Relaxed surfaces of YRu4Ge2 (P42/mnm)

Miller indices refer to the conventional cell with roughly a = 7.5 Å, c = 4.0 Å. A slab's termination, or an adsorbate's site, needn't be the most stable one. Unless it was free, the lattice is the bulk crystal's, which may come from another functional.

A (110) slab with N added as an adsorbate (Ge16NRu32Y8, net moment 4.9 μB), relaxed in r2SCAN with the first 36 atoms held:
57
Lattice="7.8371 0 0 0 10.6979 0 0 0 24.5746" pbc="T T F"
Ge 0 3.03 6.361
Ge 3.919 3.03 6.361
Ge 0 7.668 6.361
Ge 3.919 7.668 6.361
Y 1.959 5.349 6.527
Y 5.878 5.349 6.527
Y 0 0 6.713
Y 3.919 0 6.713
Ru 1.959 2.311 7.795
Ru 5.878 2.311 7.795
Ru 1.959 8.387 7.795
Ru 5.878 8.387 7.795
Ru 0 3.93 8.659
Ru 3.919 3.93 8.659
Ru 0 6.768 8.659
Ru 3.919 6.768 8.659
Ge 1.959 0 8.793
Ge 5.878 0 8.793
Ge 1.959 5.349 9.439
Ge 5.878 5.349 9.439
Ru 0 1.423 9.464
Ru 3.919 1.423 9.464
Ru 0 9.275 9.464
Ru 3.919 9.275 9.464
Ru 1.959 3.064 10.326
Ru 5.878 3.064 10.326
Ru 1.959 7.634 10.326
Ru 5.878 7.634 10.326
Y 1.959 0 11.749
Y 5.878 0 11.749
Ge 0 2.31 11.749
Ge 3.919 2.31 11.749
Y 0 5.349 11.749
Y 3.919 5.349 11.749
Ge 0 8.388 11.749
Ge 3.919 8.388 11.749
Ru 1.95 7.646 13.12
Ru 5.887 7.646 13.12
Ru 1.982 3.046 13.153
Ru 5.855 3.046 13.153
Ru 0 1.311 14.048
Ru 3.919 1.376 14.039
Ru 3.919 9.311 14.014
Ru 0 9.372 13.996
Ge 1.977 5.363 14.292
Ge 5.86 5.363 14.292
Ru 3.919 3.897 14.748
Ru 0 4.012 14.754
Ru 0 6.827 14.774
Ru 3.919 6.821 14.761
Ge 2.014 10.612 15.079
Ge 5.823 10.612 15.079
Ru 1.985 2.311 15.543
Ru 5.852 2.311 15.543
Ru 1.954 8.2 15.516
Ru 5.883 8.2 15.516
N 0 2.399 15.804

A (110) slab with N added as an adsorbate (Ge16NRu32Y8, net moment 2.8 μB), relaxed in r2SCAN with the first 36 atoms held:
57
Lattice="7.8371 0 0 0 10.6979 0 0 0 24.5746" pbc="T T F"
Ge 0 3.03 6.361
Ge 3.919 3.03 6.361
Ge 0 7.668 6.361
Ge 3.919 7.668 6.361
Y 1.959 5.349 6.527
Y 5.878 5.349 6.527
Y 0 0 6.713
Y 3.919 0 6.713
Ru 1.959 2.311 7.795
Ru 5.878 2.311 7.795
Ru 1.959 8.387 7.795
Ru 5.878 8.387 7.795
Ru 0 3.93 8.659
Ru 3.919 3.93 8.659
Ru 0 6.768 8.659
Ru 3.919 6.768 8.659
Ge 1.959 0 8.793
Ge 5.878 0 8.793
Ge 1.959 5.349 9.439
Ge 5.878 5.349 9.439
Ru 0 1.423 9.464
Ru 3.919 1.423 9.464
Ru 0 9.275 9.464
Ru 3.919 9.275 9.464
Ru 1.959 3.064 10.326
Ru 5.878 3.064 10.326
Ru 1.959 7.634 10.326
Ru 5.878 7.634 10.326
Y 1.959 0 11.749
Y 5.878 0 11.749
Ge 0 2.31 11.749
Ge 3.919 2.31 11.749
Y 0 5.349 11.749
Y 3.919 5.349 11.749
Ge 0 8.388 11.749
Ge 3.919 8.388 11.749
Ru 1.963 7.643 13.122
Ru 5.874 7.642 13.123
Ru 1.979 3.044 13.171
Ru 5.859 3.045 13.171
Ru 0 1.228 13.939
Ru 3.918 9.317 14.034
Ru 0 9.406 13.978
Ru 3.919 1.359 14.06
Ge 2.051 5.347 14.253
Ge 5.787 5.347 14.254
Ru 0 4.073 14.745
Ru 0.001 6.743 14.694
Ru 3.919 3.822 14.829
Ru 3.919 6.862 14.81
Ge 2.002 10.63 15.124
Ge 5.834 10.629 15.124
Ru 1.92 8.2 15.511
Ru 5.919 8.199 15.511
Ru 1.769 2.313 15.568
Ru 6.068 2.313 15.568
N 0 2.721 16.206
